Relaxed point defects in SiC (P63mc)

Each is one defect in a periodic cell, named by the atoms that it adds and removes. Nearby atoms may have rearranged, and its site needn't be the most stable one. Unless it was free, the lattice is the bulk crystal's, which may come from another functional.

Ir in place of one Si atom (C72IrSi71, charge -1, atomic moments summing to 1.1 μB), relaxed in r2SCAN:
144
Lattice="9.237 0 0 4.6185 7.9994 0 0 0 20.1366" pbc="T T T"
Si 6.164 0 0.009
Si 6.152 5.327 0.004
Si 9.234 5.329 0.004
Si 7.696 7.995 0.005
C 1.644 2.731 1.806
C 7.595 2.769 1.842
C 4.654 7.853 1.843
C 6.169 0.004 1.899
C 4.618 2.671 1.881
C 3.081 5.33 1.882
C 6.16 5.332 1.89
C 9.235 5.343 1.89
C 7.704 7.991 1.892
Si 3.086 1.768 2.513
Si 6.156 1.788 2.523
Ir 9.244 1.785 2.503
Si 4.628 4.452 2.511
Si 7.694 4.461 2.519
Si 10.771 4.456 2.512
Si 6.168 7.096 2.518
Si 9.248 7.117 2.515
Si 12.328 7.101 2.522
C 3.074 1.776 4.407
C 6.157 1.779 4.415
C 4.619 4.446 4.404
C 10.771 4.445 4.406
C 7.698 4.456 4.413
C 6.166 7.108 4.414
C 9.241 7.114 4.409
C 12.315 7.111 4.414
C 9.221 1.771 4.576
Si 4.62 0.897 5.035
Si 3.078 3.559 5.028
Si 6.166 3.563 5.032
Si 9.231 3.561 5.048
Si 4.625 6.229 5.033
Si 7.701 6.227 5.041
Si 10.783 6.223 5.036
Si 1.538 0.884 5.051
Si 7.692 0.887 5.067
C 4.627 0.9 6.936
C 3.088 3.565 6.932
C 6.169 3.565 6.934
C 4.628 6.232 6.935
C 7.708 6.234 6.939
C 10.787 6.231 6.936
C 1.561 0.893 6.957
C 7.693 0.891 6.964
C 9.247 3.58 6.955
Si 9.244 1.787 7.548
Si 3.087 1.785 7.561
Si 6.161 1.785 7.563
Si 4.626 4.451 7.552
Si 7.706 4.455 7.559
Si 10.783 4.454 7.559
Si 6.167 7.118 7.561
Si 9.245 7.118 7.554
Si 12.321 7.115 7.563
C 9.243 1.783 9.446
C 4.624 4.45 9.446
C 7.701 4.451 9.45
C 10.786 4.451 9.45
C 9.244 7.116 9.446
C 3.087 1.785 9.452
C 6.161 1.785 9.453
C 6.163 7.113 9.452
C 12.322 7.111 9.453
Si 0.003 0.004 10.07
Si 3.082 0.003 10.07
Si 6.162 0.003 10.071
Si 1.542 2.67 10.069
Si 4.622 2.671 10.073
Si 7.701 2.67 10.069
Si 3.083 5.334 10.075
Si 6.161 5.334 10.073
Si 9.241 5.335 10.069
C 0 0 11.958
C 3.079 0 11.959
C 6.159 0 11.96
C 1.54 2.666 11.958
C 4.618 2.667 11.961
C 7.699 2.666 11.957
C 3.08 5.333 11.962
C 6.157 5.333 11.96
C 9.238 5.334 11.958
Si 1.536 0.887 12.584
Si 4.616 0.886 12.584
Si 7.696 0.886 12.584
Si 3.075 3.552 12.584
Si 6.157 3.552 12.582
Si 9.234 3.553 12.582
Si 4.616 6.221 12.584
Si 7.695 6.219 12.583
Si 10.774 6.219 12.585
C 1.534 0.884 14.469
C 4.614 0.883 14.469
C 7.693 0.884 14.469
C 3.072 3.549 14.466
C 6.155 3.549 14.464
C 9.232 3.55 14.467
C 4.613 6.219 14.467
C 7.693 6.217 14.468
C 10.771 6.218 14.469
Si 3.072 1.769 15.102
Si 6.151 1.77 15.102
Si 9.229 1.771 15.104
Si 4.611 4.437 15.091
Si 7.689 4.437 15.1
Si 10.769 4.438 15.101
Si 6.151 7.103 15.102
Si 9.229 7.103 15.106
Si 12.308 7.104 15.104
C 3.07 1.766 16.989
C 6.148 1.766 16.99
C 9.228 1.768 16.993
C 4.609 4.434 16.968
C 7.686 4.435 16.986
C 10.766 4.436 16.988
C 6.148 7.098 16.989
C 9.226 7.099 16.996
C 12.304 7.101 16.991
Si 1.535 0.878 17.62
Si 4.612 0.881 17.626
Si 7.69 0.881 17.627
Si 3.079 3.552 17.607
Si 6.145 3.551 17.611
Si 9.228 3.552 17.618
Si 4.61 6.207 17.611
Si 7.688 6.212 17.626
Si 10.77 6.214 17.626
C 1.543 0.879 19.496
C 4.617 0.882 19.511
C 7.697 0.885 19.507
C 3.085 3.555 19.476
C 6.144 3.554 19.482
C 9.234 3.557 19.494
C 4.613 6.205 19.482
C 7.691 6.215 19.51
C 10.772 6.218 19.511
Si 1.544 2.666 20.104
Si 4.617 2.668 20.126
Si 7.696 2.674 20.126
Si 3.081 5.327 20.128
Si 4.626 7.989 20.129

Ir in place of one Si atom (C72IrSi71, charge +1), relaxed in r2SCAN:
144
Lattice="9.237 0 0 4.6185 7.9994 0 0 0 20.1366" pbc="T T T"
C 1.63 2.717 1.847
C 7.616 2.708 1.846
C 4.615 7.909 1.844
C 4.622 2.673 1.875
C 3.087 5.332 1.875
C 6.153 5.33 1.876
C 9.233 5.331 1.885
C 7.696 7.994 1.885
C 10.768 7.993 1.884
Si 3.119 1.756 2.531
Si 6.131 1.755 2.528
Ir 9.25 1.786 2.512
Si 4.625 4.449 2.517
Si 7.69 4.479 2.52
Si 10.78 4.489 2.53
Si 6.183 7.089 2.519
Si 9.236 7.109 2.516
Si 12.287 7.098 2.525
C 3.089 1.78 4.407
C 6.162 1.78 4.406
C 4.624 4.448 4.399
C 7.702 4.451 4.402
C 10.782 4.454 4.407
C 6.164 7.114 4.401
C 9.242 7.115 4.403
C 12.319 7.116 4.405
C 9.245 1.784 4.504
Si 4.628 0.892 5.05
Si 3.089 3.563 5.041
Si 6.165 3.563 5.041
Si 4.627 6.227 5.04
Si 7.707 6.23 5.046
Si 10.783 6.232 5.049
Si 1.579 0.877 5.066
Si 7.678 0.88 5.067
Si 9.245 3.599 5.066
C 1.555 0.897 6.946
C 4.631 0.899 6.933
C 7.707 0.898 6.947
C 3.091 3.566 6.928
C 6.17 3.566 6.927
C 9.248 3.571 6.946
C 4.63 6.232 6.927
C 7.709 6.233 6.931
C 10.789 6.233 6.933
Si 3.093 1.789 7.566
Si 6.163 1.789 7.567
Si 9.246 1.786 7.568
Si 4.628 4.452 7.559
Si 7.701 4.455 7.567
Si 10.791 4.455 7.567
Si 6.167 7.113 7.567
Si 9.246 7.119 7.564
Si 12.326 7.114 7.567
C 3.087 1.784 9.445
C 6.164 1.784 9.445
C 9.244 1.784 9.445
C 4.626 4.45 9.441
C 7.703 4.451 9.445
C 10.784 4.451 9.445
C 6.165 7.115 9.445
C 9.244 7.116 9.443
C 12.323 7.116 9.445
Si 0.004 0.003 10.072
Si 3.084 0.003 10.072
Si 6.162 0.003 10.072
Si 1.544 2.67 10.072
Si 4.623 2.671 10.073
Si 7.701 2.67 10.072
Si 3.085 5.336 10.073
Si 6.161 5.336 10.073
Si 9.241 5.337 10.072
C 0.001 0.001 11.955
C 3.079 0 11.956
C 6.159 0 11.956
C 1.54 2.666 11.955
C 4.619 2.666 11.956
C 7.699 2.666 11.955
C 3.08 5.333 11.956
C 6.159 5.333 11.956
C 9.238 5.333 11.956
Si 1.537 0.886 12.579
Si 4.616 0.886 12.579
Si 7.696 0.886 12.579
Si 3.076 3.552 12.578
Si 6.157 3.552 12.578
Si 9.235 3.553 12.579
Si 4.617 6.22 12.578
Si 7.696 6.219 12.578
Si 10.774 6.219 12.579
C 1.535 0.883 14.466
C 4.613 0.882 14.466
C 7.692 0.883 14.466
C 3.073 3.549 14.464
C 6.153 3.549 14.464
C 9.231 3.549 14.466
C 4.613 6.216 14.464
C 7.692 6.216 14.465
C 10.771 6.216 14.466
Si 3.072 1.769 15.09
Si 6.149 1.769 15.09
Si 9.229 1.769 15.09
Si 4.61 4.436 15.085
Si 7.689 4.436 15.09
Si 10.768 4.436 15.09
Si 6.15 7.102 15.09
Si 9.229 7.102 15.093
Si 12.307 7.102 15.09
C 3.069 1.766 16.986
C 6.145 1.766 16.986
C 9.225 1.766 16.988
C 4.608 4.433 16.979
C 7.686 4.434 16.986
C 10.765 4.433 16.986
C 6.148 7.098 16.986
C 9.226 7.099 16.99
C 12.304 7.098 16.986
Si 1.533 0.878 17.597
Si 4.61 0.879 17.606
Si 7.686 0.878 17.596
Si 3.074 3.548 17.592
Si 6.148 3.549 17.594
Si 9.228 3.548 17.597
Si 4.611 6.21 17.594
Si 7.689 6.213 17.606
Si 10.768 6.213 17.606
C 1.535 0.882 19.496
C 4.611 0.882 19.503
C 7.687 0.88 19.493
C 9.231 3.55 19.496
C 3.082 3.555 19.485
C 6.144 3.555 19.489
C 4.613 6.205 19.489
C 7.691 6.215 19.503
C 10.769 6.214 19.503
Si 1.546 2.668 20.077
Si 4.616 2.661 20.114
Si 7.686 2.664 20.079
Si 6.155 5.33 20.12
Si 9.233 5.33 20.124
Si 12.311 5.33 20.116
Si 4.612 7.988 20.078
Si 7.695 7.994 20.124
Si 10.769 7.993 20.124

Ir in place of one Si atom (C72IrSi71, charge -3), loosely relaxed in r2SCAN:
144
Lattice="9.237 0 0 4.6185 7.9994 0 0 0 20.1366" pbc="T T T"
Si 0.019 0.001 0.022
Si 6.173 0.002 0.016
Si 7.714 2.679 0.011
Si 3.083 5.323 0
Si 6.155 5.325 0.019
Si 9.238 5.332 0.009
Si 7.698 7.995 0.011
C 1.643 2.744 1.778
C 7.597 2.807 1.84
C 6.185 0.013 1.905
C 4.619 2.669 1.884
C 3.079 5.331 1.888
C 6.164 5.334 1.901
C 9.238 5.359 1.888
C 4.675 7.829 1.859
C 7.711 7.991 1.892
Si 3.065 1.773 2.499
Si 6.176 1.806 2.52
Ir 9.241 1.78 2.491
Si 10.761 4.444 2.498
Si 4.631 4.457 2.509
Si 7.706 4.463 2.518
Si 6.17 7.103 2.525
Si 9.257 7.128 2.509
Si 12.349 7.106 2.526
C 3.074 1.78 4.402
C 6.161 1.786 4.416
C 4.622 4.45 4.405
C 10.773 4.447 4.401
C 7.701 4.464 4.417
C 6.175 7.103 4.421
C 9.247 7.122 4.409
C 12.318 7.109 4.42
C 9.217 1.758 4.594
Si 1.531 0.886 5.029
Si 4.623 0.908 5.025
Si 3.08 3.563 5.018
Si 6.171 3.569 5.027
Si 9.231 3.551 5.02
Si 4.631 6.233 5.029
Si 7.707 6.231 5.037
Si 10.788 6.225 5.028
Si 7.699 0.889 5.058
C 4.631 0.909 6.933
C 3.092 3.574 6.929
C 6.175 3.575 6.935
C 9.252 3.593 6.947
C 4.635 6.243 6.937
C 7.716 6.243 6.94
C 10.79 6.239 6.934
C 1.57 0.901 6.951
C 7.692 0.896 6.965
Si 9.249 1.795 7.531
Si 4.63 4.46 7.549
Si 3.091 1.791 7.555
Si 6.164 1.791 7.56
Si 7.717 4.464 7.554
Si 10.784 4.462 7.554
Si 6.176 7.131 7.555
Si 9.25 7.128 7.552
Si 12.322 7.124 7.561
C 3.092 1.793 9.449
C 9.248 1.791 9.438
C 4.628 4.457 9.443
C 7.707 4.458 9.447
C 10.791 4.456 9.448
C 6.169 7.122 9.448
C 9.249 7.124 9.446
C 6.165 1.794 9.451
C 12.327 7.118 9.451
Si 0.006 0.01 10.066
Si 3.087 0.011 10.065
Si 6.17 0.011 10.067
Si 1.547 2.675 10.064
Si 4.628 2.679 10.071
Si 7.704 2.675 10.066
Si 3.091 5.341 10.071
Si 6.162 5.341 10.07
Si 9.246 5.341 10.064
C 0.004 0.005 11.953
C 3.083 0.003 11.956
C 6.163 0.004 11.957
C 1.543 2.669 11.954
C 4.622 2.67 11.959
C 7.703 2.669 11.953
C 3.083 5.335 11.959
C 6.162 5.337 11.957
C 9.241 5.336 11.955
Si 1.539 0.888 12.581
Si 4.619 0.887 12.581
Si 7.702 0.891 12.576
Si 3.077 3.552 12.58
Si 6.164 3.555 12.574
Si 9.238 3.553 12.581
Si 4.622 6.225 12.573
Si 7.698 6.221 12.581
Si 10.777 6.221 12.581
C 1.538 0.882 14.466
C 4.618 0.88 14.465
C 7.696 0.882 14.464
C 3.077 3.548 14.462
C 6.158 3.547 14.459
C 9.235 3.548 14.467
C 4.616 6.218 14.459
C 7.696 6.215 14.465
C 10.775 6.216 14.465
Si 3.077 1.767 15.1
Si 6.153 1.766 15.103
Si 9.233 1.767 15.102
Si 4.614 4.434 15.09
Si 7.692 4.435 15.099
Si 10.774 4.436 15.099
Si 6.153 7.099 15.099
Si 9.233 7.1 15.105
Si 12.311 7.1 15.103
C 3.073 1.759 16.985
C 6.151 1.758 16.989
C 9.23 1.762 16.989
C 4.613 4.429 16.963
C 7.685 4.428 16.983
C 10.769 4.43 16.983
C 6.148 7.091 16.984
C 9.227 7.092 16.994
C 12.307 7.095 16.988
Si 1.537 0.871 17.626
Si 4.615 0.876 17.633
Si 7.694 0.876 17.638
Si 3.085 3.546 17.611
Si 6.144 3.543 17.619
Si 9.23 3.549 17.622
Si 4.611 6.201 17.622
Si 7.687 6.206 17.631
Si 10.775 6.209 17.633
C 1.548 0.879 19.491
C 4.622 0.879 19.512
C 7.706 0.887 19.512
C 6.148 3.548 19.484
C 3.09 3.553 19.47
C 9.237 3.565 19.484
C 4.615 6.207 19.488
C 7.691 6.213 19.509
C 10.778 6.219 19.511
Si 1.54 2.668 20.108
Si 4.618 2.667 20.13

Ir in place of one Si atom (C72IrSi71, charge -2, atomic moments summing to 0.6 μB), loosely relaxed in r2SCAN:
144
Lattice="9.237 0 0 4.6185 7.9994 0 0 0 20.1366" pbc="T T T"
Si 0.011 0.007 0.022
Si 6.167 0.003 0.014
Si 7.71 2.679 0
Si 6.151 5.327 0.011
Si 9.233 5.332 0.008
Si 7.691 7.997 0.011
C 1.634 2.751 1.786
C 7.602 2.786 1.827
C 6.174 0.009 1.902
C 4.617 2.671 1.881
C 6.159 5.333 1.894
C 12.315 5.334 1.886
C 9.235 5.354 1.89
C 4.654 7.848 1.866
C 7.7 7.995 1.897
Si 3.071 1.779 2.504
Si 6.17 1.797 2.519
Ir 9.24 1.797 2.516
Si 4.626 4.456 2.509
Si 7.697 4.463 2.511
Si 10.769 4.455 2.502
Si 6.16 7.097 2.524
Si 9.248 7.125 2.512
Si 12.339 7.107 2.53
C 3.071 1.774 4.404
C 6.16 1.778 4.415
C 4.619 4.445 4.404
C 10.769 4.443 4.403
C 7.701 4.454 4.412
C 6.17 7.102 4.421
C 9.242 7.115 4.41
C 12.313 7.103 4.423
C 9.222 1.747 4.606
Si 1.535 0.878 5.048
Si 4.62 0.9 5.026
Si 9.232 3.546 5.034
Si 3.077 3.557 5.019
Si 6.168 3.561 5.024
Si 4.626 6.227 5.029
Si 7.703 6.224 5.036
Si 10.782 6.219 5.03
Si 7.696 0.88 5.06
C 4.627 0.899 6.933
C 3.088 3.564 6.929
C 6.17 3.565 6.933
C 4.629 6.233 6.936
C 7.71 6.23 6.938
C 10.785 6.229 6.935
C 1.567 0.889 6.96
C 7.686 0.886 6.966
C 9.248 3.579 6.952
Si 9.243 1.782 7.535
Si 4.626 4.451 7.547
Si 9.245 7.118 7.549
Si 3.088 1.783 7.556
Si 6.16 1.783 7.559
Si 7.71 4.452 7.554
Si 10.781 4.452 7.554
Si 6.171 7.118 7.556
Si 12.319 7.114 7.56
C 9.244 1.783 9.441
C 4.625 4.45 9.443
C 7.702 4.451 9.448
C 10.786 4.451 9.449
C 6.166 7.114 9.45
C 9.245 7.119 9.444
C 3.089 1.788 9.45
C 6.16 1.788 9.452
C 12.323 7.112 9.453
Si 0.004 0.003 10.066
Si 3.083 0.005 10.067
Si 6.164 0.005 10.068
Si 1.543 2.67 10.065
Si 4.623 2.672 10.072
Si 7.701 2.669 10.065
Si 3.085 5.335 10.071
Si 6.16 5.335 10.07
Si 9.241 5.336 10.065
C 0 0.001 11.955
C 3.079 0 11.958
C 6.159 0 11.959
C 1.539 2.666 11.956
C 4.618 2.666 11.961
C 7.699 2.665 11.955
C 3.079 5.331 11.96
C 6.158 5.332 11.958
C 9.238 5.333 11.957
Si 1.536 0.887 12.583
Si 4.616 0.885 12.586
Si 7.697 0.887 12.582
Si 3.075 3.551 12.584
Si 6.158 3.551 12.581
Si 9.234 3.551 12.583
Si 4.617 6.221 12.58
Si 7.695 6.219 12.583
Si 10.774 6.219 12.585
C 1.534 0.883 14.467
C 4.614 0.882 14.469
C 7.693 0.883 14.467
C 3.072 3.548 14.465
C 6.155 3.548 14.463
C 9.232 3.549 14.468
C 4.613 6.219 14.461
C 7.692 6.217 14.467
C 10.771 6.217 14.468
Si 3.072 1.768 15.106
Si 6.15 1.768 15.107
Si 9.229 1.768 15.108
Si 4.611 4.437 15.094
Si 7.688 4.436 15.104
Si 10.769 4.437 15.104
Si 6.149 7.102 15.104
Si 9.229 7.101 15.109
Si 12.308 7.102 15.107
C 3.069 1.762 16.989
C 6.147 1.761 16.991
C 9.226 1.765 16.993
C 4.609 4.433 16.965
C 7.682 4.432 16.986
C 10.767 4.433 16.986
C 6.146 7.095 16.987
C 9.224 7.095 16.997
C 12.304 7.098 16.991
Si 1.534 0.875 17.628
Si 4.611 0.879 17.635
Si 7.689 0.877 17.636
Si 3.081 3.55 17.613
Si 6.14 3.546 17.617
Si 9.227 3.552 17.622
Si 4.609 6.205 17.622
Si 7.685 6.21 17.632
Si 10.771 6.212 17.634
C 1.543 0.884 19.496
C 4.616 0.88 19.515
C 7.698 0.888 19.511
C 3.086 3.556 19.473
C 6.145 3.551 19.482
C 9.235 3.567 19.485
C 4.613 6.213 19.489
C 7.689 6.216 19.512
C 10.773 6.22 19.513
Si 4.616 2.669 20.125
Si 10.771 2.672 20.111
Si 3.082 5.327 20.134

Ir in place of one Si atom (C72IrSi71, atomic moments summing to 0.6 μB), relaxed in r2SCAN:
144
Lattice="9.237 0 0 4.6185 7.9994 0 0 0 20.1366" pbc="T T T"
Si 3.07 0.003 0.001
Si 6.155 0.004 0
C 1.617 2.746 1.824
C 7.614 2.755 1.811
C 3.072 0.001 1.893
C 6.158 0.003 1.893
C 4.617 2.674 1.879
C 3.082 5.335 1.882
C 6.153 5.338 1.885
C 9.233 5.351 1.883
C 4.622 7.885 1.878
Si 3.088 1.772 2.526
Si 6.151 1.778 2.517
Ir 9.236 1.792 2.521
Si 4.624 4.453 2.514
Si 7.693 4.477 2.505
Si 10.774 4.484 2.516
Si 6.169 7.095 2.534
Si 9.237 7.122 2.518
Si 12.301 7.098 2.535
C 3.085 1.773 4.411
C 6.171 1.773 4.406
C 4.625 4.441 4.402
C 7.709 4.441 4.399
C 10.778 4.442 4.405
C 6.171 7.096 4.419
C 9.244 7.11 4.409
C 12.316 7.099 4.418
C 9.255 1.735 4.546
Si 4.631 0.891 5.043
Si 3.087 3.555 5.036
Si 6.171 3.555 5.034
Si 4.629 6.219 5.043
Si 7.711 6.216 5.047
Si 10.782 6.219 5.048
Si 1.57 0.864 5.069
Si 7.693 0.867 5.069
Si 9.246 3.563 5.057
C 4.634 0.894 6.937
C 3.092 3.559 6.932
C 6.173 3.559 6.93
C 9.251 3.56 6.95
C 4.632 6.226 6.937
C 7.714 6.223 6.939
C 10.789 6.225 6.94
C 1.568 0.885 6.96
C 7.703 0.888 6.958
Si 3.095 1.781 7.569
Si 6.167 1.782 7.567
Si 9.251 1.773 7.563
Si 4.629 4.445 7.558
Si 7.707 4.445 7.565
Si 10.789 4.446 7.564
Si 6.172 7.108 7.569
Si 9.248 7.113 7.563
Si 12.326 7.109 7.569
C 9.246 1.778 9.449
C 4.627 4.446 9.446
C 7.704 4.446 9.45
C 10.786 4.446 9.45
C 9.245 7.113 9.449
C 3.09 1.781 9.453
C 6.164 1.781 9.452
C 6.167 7.108 9.454
C 12.324 7.109 9.453
Si 3.084 0 10.075
Si 6.164 0 10.075
Si 1.545 2.666 10.074
Si 4.624 2.668 10.077
Si 7.704 2.665 10.073
Si 3.085 5.331 10.076
Si 6.162 5.33 10.077
Si 9.242 5.332 10.073
Si 4.624 7.998 10.074
C 1.541 2.665 11.959
C 4.62 2.665 11.962
C 7.698 2.665 11.959
C 3.08 5.331 11.962
C 6.159 5.331 11.962
C 9.238 5.333 11.96
C 4.62 7.998 11.96
C 7.699 7.998 11.961
C 10.777 7.999 11.961
Si 1.537 0.886 12.583
Si 4.616 0.886 12.586
Si 7.696 0.886 12.583
Si 3.077 3.551 12.584
Si 6.156 3.551 12.583
Si 9.235 3.552 12.581
Si 4.617 6.219 12.584
Si 7.695 6.219 12.584
Si 10.775 6.219 12.584
C 1.534 0.886 14.468
C 4.613 0.884 14.471
C 7.692 0.886 14.468
C 3.072 3.551 14.468
C 6.153 3.551 14.467
C 9.231 3.552 14.466
C 4.613 6.22 14.468
C 7.692 6.219 14.47
C 10.771 6.219 14.47
Si 3.07 1.771 15.099
Si 6.15 1.771 15.098
Si 9.229 1.772 15.097
Si 4.61 4.44 15.09
Si 7.689 4.439 15.095
Si 10.768 4.439 15.096
Si 6.15 7.106 15.099
Si 9.228 7.104 15.102
Si 12.308 7.106 15.099
C 3.067 1.771 16.991
C 6.143 1.77 16.99
C 9.224 1.773 16.99
C 4.604 4.441 16.975
C 7.682 4.44 16.986
C 10.765 4.44 16.986
C 6.146 7.105 16.991
C 9.224 7.103 16.996
C 12.303 7.104 16.991
Si 1.53 0.885 17.614
Si 4.608 0.884 17.62
Si 7.687 0.885 17.612
Si 3.074 3.556 17.601
Si 6.141 3.556 17.6
Si 9.226 3.558 17.603
Si 4.609 6.216 17.608
Si 7.686 6.218 17.618
Si 10.768 6.218 17.618
C 1.53 0.893 19.504
C 4.609 0.887 19.511
C 7.688 0.893 19.501
C 3.08 3.561 19.482
C 6.135 3.562 19.478
C 9.227 3.567 19.486
C 4.611 6.216 19.494
C 7.686 6.223 19.508
C 10.77 6.224 19.508
Si 9.229 0 20.117
Si 4.612 2.671 20.12
Si 7.685 2.686 20.091
Si 10.773 2.686 20.092
Si 6.15 5.333 20.132
Si 9.231 5.339 20.13
Si 12.312 5.335 20.126

Ir in place of one Si atom (C72IrSi71, charge +3), loosely relaxed in r2SCAN:
144
Lattice="9.237 0 0 4.6185 7.9994 0 0 0 20.1366" pbc="T T T"
C 0.042 0.029 1.89
C 3.118 0.019 1.881
C 6.196 0.021 1.894
C 1.599 2.7 1.88
C 4.673 2.693 1.886
C 7.745 2.688 1.89
C 3.129 5.365 1.887
C 6.19 5.351 1.864
C 9.273 5.356 1.882
Si 9.306 1.817 2.438
Si 3.144 1.802 2.477
Si 6.21 1.8 2.48
Si 4.667 4.472 2.499
Si 7.728 4.479 2.475
Si 10.829 4.489 2.478
Si 6.204 7.12 2.475
Si 9.275 7.133 2.497
Si 12.361 7.144 2.48
C 3.183 1.814 4.367
C 6.241 1.81 4.441
C 9.378 1.86 4.43
C 4.669 4.475 4.407
C 7.723 4.486 4.368
C 10.858 4.517 4.368
C 6.206 7.113 4.368
C 9.288 7.141 4.405
C 12.383 7.167 4.44
Si 7.82 0.961 4.833
Si 1.703 0.87 4.935
Si 9.3 3.709 4.936
Si 4.689 0.911 5.029
Si 3.132 3.588 5.01
Si 6.206 3.597 5.037
Si 4.676 6.246 5.037
Si 7.745 6.251 5.013
Si 10.828 6.275 5.03
C 1.702 0.816 6.801
C 9.251 3.732 6.802
C 4.649 0.895 6.933
Ir 9.169 1.738 6.921
C 3.094 3.568 6.925
C 7.718 6.236 6.916
C 10.795 6.249 6.934
C 6.174 3.566 6.95
C 4.632 6.237 6.95
Si 3.1 1.806 7.562
Si 4.622 4.449 7.579
Si 7.684 4.484 7.564
Si 10.808 4.452 7.561
Si 6.185 7.082 7.563
Si 9.238 7.114 7.573
Si 6.056 1.844 7.692
Si 12.318 6.994 7.692
C 7.736 0.913 7.855
C 8.642 1.432 8.983
C 3.01 1.747 9.442
C 7.67 4.435 9.43
C 10.715 4.405 9.442
C 6.134 7.094 9.429
C 5.999 1.775 9.548
C 4.582 4.426 9.466
C 12.232 6.979 9.547
C 9.197 7.09 9.451
Si 7.574 2.665 10.047
Si 13.79 7.894 10.045
Si 6.128 5.317 10.091
Si 9.185 5.319 10.101
Si 7.658 7.963 10.101
Si 10.705 7.96 10.14
Si 4.542 2.68 10.16
Si 1.701 2.763 10.174
Si 3.049 5.264 10.159
C 9.209 0.001 11.923
C 7.684 2.643 11.924
C 10.732 2.642 11.969
C 4.57 2.657 12.008
C 6.135 5.32 11.958
C 9.211 5.319 11.965
C 12.282 5.297 12.007
C 7.671 7.985 11.965
C 10.741 7.98 11.994
Si 1.511 0.853 12.6
Si 4.585 0.868 12.626
Si 7.668 0.872 12.591
Si 6.133 3.542 12.598
Si 9.192 3.549 12.601
Si 4.595 6.206 12.597
Si 7.671 6.206 12.607
Si 10.742 6.203 12.626
Si 3.062 3.545 12.657
C 1.52 0.876 14.47
C 4.597 0.875 14.49
C 7.682 0.878 14.465
C 3.049 3.537 14.505
C 6.146 3.541 14.469
C 9.218 3.542 14.47
C 4.601 6.215 14.469
C 7.68 6.21 14.477
C 10.755 6.207 14.49
Si 3.058 1.757 15.125
Si 6.142 1.762 15.11
Si 9.217 1.764 15.108
Si 4.604 4.433 15.109
Si 7.681 4.432 15.111
Si 10.75 4.433 15.126
Si 6.141 7.098 15.111
Si 9.218 7.097 15.122
Si 12.297 7.1 15.11
C 3.072 1.768 17.007
C 6.153 1.77 16.996
C 9.232 1.771 16.996
C 4.615 4.438 16.996
C 7.694 4.437 16.996
C 10.769 4.437 17.007
C 6.153 7.105 16.995
C 9.231 7.103 17.004
C 12.311 7.104 16.996
Si 1.538 0.884 17.619
Si 4.62 0.885 17.62
Si 7.697 0.886 17.613
Si 3.08 3.553 17.618
Si 6.161 3.551 17.613
Si 9.235 3.551 17.618
Si 4.619 6.222 17.613
Si 7.697 6.219 17.617
Si 10.776 6.22 17.62
C 1.558 0.897 19.509
C 4.637 0.897 19.511
C 7.714 0.895 19.507
C 3.103 3.567 19.514
C 6.179 3.562 19.503
C 9.255 3.563 19.509
C 4.637 6.233 19.503
C 7.714 6.228 19.504
C 10.795 6.23 19.511
Si 0.023 0.014 20.111
Si 3.103 0.008 20.118
Si 6.179 0.01 20.119
Si 1.566 2.68 20.11
Si 4.65 2.678 20.117
Si 7.722 2.676 20.11
Si 6.179 5.343 20.11
Si 9.258 5.346 20.119
Si 3.106 5.352 20.118
